Relaxed surfaces of CaHf2N2 (R-3m)

Miller indices refer to the conventional cell with roughly a = 3.2 Å, c = 24.3 Å. A slab's termination, or an adsorbate's site, needn't be the most stable one. Unless it was free, the lattice is the bulk crystal's, which may come from another functional.

A (0001) slab (4 Ca, 8 Hf and 8 N atoms), relaxed in r2SCAN:
20
Lattice="3.2977 0 0 0 5.7119 0 0 0 31.2687" pbc="T T F"
Ca 0 5.532 7.594
N 1.649 0.886 9.127
N 0 3.923 9.301
Hf 0 1.971 10.026
Hf 1.649 4.769 10.276
Hf 1.649 2.865 12.904
Hf 0 5.703 12.974
N 1.649 0.964 13.983
N 0 3.799 13.992
Ca 0 1.918 15.618
Ca 1.649 4.746 15.65
N 1.649 2.865 17.276
N 0 5.7 17.285
Hf 1.649 0.961 18.295
Hf 0 3.799 18.364
Hf 0 1.894 20.992
Hf 1.649 4.693 21.243
N 1.649 2.741 21.967
N 0 0.066 22.141
Ca 1.649 1.131 23.674

A (0001) slab (2 Ca, 4 Hf and 4 N atoms), relaxed in r2SCAN with the first 4 atoms held:
10
Lattice="3.2977 0 0 -1.6489 2.8559 0 0 0 29.6317" pbc="T T F"
Hf 0 0 12.927
N 1.649 0.952 13.997
Ca 0 1.904 15.634
N 0 0 17.271
Ca 0 0 7.566
N 1.649 0.952 9.101
Hf 0 1.904 10.231
Hf 1.649 0.952 18.283
Hf 0 1.904 21.209
N 0 0 21.826

A (01-15) slab (6 Ca, 12 Hf and 12 N atoms), relaxed in r2SCAN:
30
Lattice="3.2977 0 0 1.6489 9.416 0 0 0 27.8896" pbc="T T F"
Ca 1.649 3.643 7.691
Hf 1.649 6.885 7.713
N 3.298 5.577 7.774
N 3.298 1.759 7.903
Hf 1.649 0.443 8.119
Hf 3.298 5.502 10.006
N 1.649 0.333 10.241
Ca 3.298 2.224 10.276
N 1.649 4.071 10.258
Hf 1.649 8.284 10.467
Hf 1.649 4.043 12.446
Ca 1.649 0.733 12.693
N 3.298 2.661 12.731
N 1.649 8.283 12.701
Hf 3.298 6.889 12.971
Hf 3.298 2.591 14.918
N 1.649 1.197 15.189
N 3.298 6.819 15.159
Ca 1.649 8.747 15.197
Hf 1.649 5.437 15.443
Hf 1.649 1.196 17.422
N 1.649 5.409 17.632
Ca 3.298 7.256 17.613
N 1.649 9.147 17.648
Hf 3.298 3.978 17.884
Hf 1.649 9.037 19.77
N 3.298 7.72 19.987
N 3.298 3.903 20.116
Hf 1.649 2.595 20.176
Ca 1.649 5.836 20.199

A (01-18) slab (12 Ca, 24 Hf and 24 N atoms), relaxed in r2SCAN:
60
Lattice="6.5955 0 0 0 11.1358 0 0 0 27.5216" pbc="T T F"
Ca 0 0.429 7.308
N 1.546 2.028 7.986
N 5.049 2.028 7.986
Hf 3.298 3.116 8.104
Hf 0 3.367 8.218
Hf 1.643 5.999 9.243
Hf 4.952 5.999 9.243
N 0 7.299 9.34
N 3.298 7.298 9.317
Ca 1.666 9.183 9.462
Ca 4.929 9.183 9.462
N 0 10.976 9.882
Hf 1.68 1.298 10.037
Hf 4.916 1.298 10.037
N 3.298 10.996 10.089
Hf 3.298 3.922 11.159
Hf 0 3.96 11.207
N 1.656 5.414 11.286
N 4.939 5.414 11.286
Ca 3.298 7.248 11.735
Ca 0 7.256 11.741
N 1.636 9.096 12.104
N 4.96 9.096 12.104
Hf 0 10.486 12.079
Hf 3.298 10.484 12.133
Hf 1.65 1.984 13.267
Hf 4.945 1.984 13.267
N 0 3.401 13.312
N 3.298 3.415 13.316
Ca 1.663 5.276 13.761
Ca 4.933 5.276 13.761
N 3.298 7.137 14.206
N 0 7.152 14.21
Hf 1.65 8.569 14.255
Hf 4.945 8.569 14.255
Hf 0 0.066 15.442
Hf 3.298 0.069 15.389
N 1.636 1.457 15.417
N 4.96 1.457 15.417
Ca 0 3.297 15.781
Ca 3.298 3.305 15.786
N 1.656 5.139 16.235
N 4.939 5.139 16.235
Hf 0 6.593 16.314
Hf 3.298 6.63 16.363
N 3.298 10.693 17.432
Hf 1.68 9.254 17.485
Hf 4.916 9.254 17.485
N 0 10.712 17.64
Ca 1.666 1.37 18.06
Ca 4.929 1.37 18.06
N 0 3.253 18.182
N 3.298 3.254 18.204
Hf 1.643 4.554 18.278
Hf 4.952 4.554 18.278
Hf 0 7.185 19.303
Hf 3.298 7.436 19.417
N 1.546 8.524 19.536
N 5.049 8.524 19.536
Ca 0 10.123 20.214

A (0 1 -1 11) slab (12 Ca, 24 Hf and 24 N atoms), relaxed in r2SCAN:
60
Lattice="6.5955 0 0 1.6489 13.2538 0 0 0 25.5238" pbc="T T F"
Ca 6.597 0.526 7.293
N 1.553 1.991 8.273
N 5.04 1.988 8.265
Hf 3.297 7.775 8.442
Hf 6.594 7.765 8.454
Hf 3.298 3.097 8.577
N 1.649 9.014 8.617
N 4.944 9.036 8.61
Hf 6.592 3.296 8.717
Ca 3.308 11.012 9.088
Ca 6.581 11.004 9.088
N 1.647 12.746 9.818
N 4.942 12.731 9.998
Hf 1.669 0.921 10.148
Hf 4.918 0.913 10.14
Hf 1.652 5.529 10.184
Hf 4.942 5.527 10.185
N 3.299 7.003 10.325
N 6.592 7.011 10.342
Ca 1.643 8.781 11.07
Ca 4.95 8.786 11.072
N 6.605 10.536 11.636
N 3.283 10.554 11.649
Hf 3.295 3.248 11.707
Hf 6.599 3.264 11.767
Hf 1.637 11.901 11.895
Hf 4.951 11.902 11.944
N 1.648 4.718 12.108
N 4.947 4.711 12.108
Ca 3.298 6.478 12.757
Ca 6.595 6.49 12.767
N 1.65 8.25 13.416
N 4.946 8.257 13.416
Hf 1.66 1.068 13.629
Hf 4.942 1.066 13.58
Hf 3.294 9.705 13.757
Hf 6.598 9.721 13.816
N 3.288 2.432 13.888
N 6.61 2.415 13.875
Ca 1.654 4.188 14.454
Ca 4.943 4.183 14.452
N 3.301 5.958 15.182
N 6.594 5.966 15.199
Hf 1.645 7.44 15.34
Hf 4.952 7.442 15.338
Hf 1.629 12.048 15.376
Hf 4.975 12.056 15.384
N 4.951 0.238 15.525
N 1.651 0.223 15.706
Ca 3.312 1.964 16.436
Ca 6.585 1.957 16.436
Hf 3.301 9.672 16.807
N 4.949 3.933 16.914
N 1.649 3.955 16.907
Hf 6.596 9.872 16.947
Hf 3.299 5.204 17.069
Hf 6.596 5.194 17.082
N 1.745 10.978 17.251
N 4.853 10.98 17.258
Ca 3.296 12.443 18.231
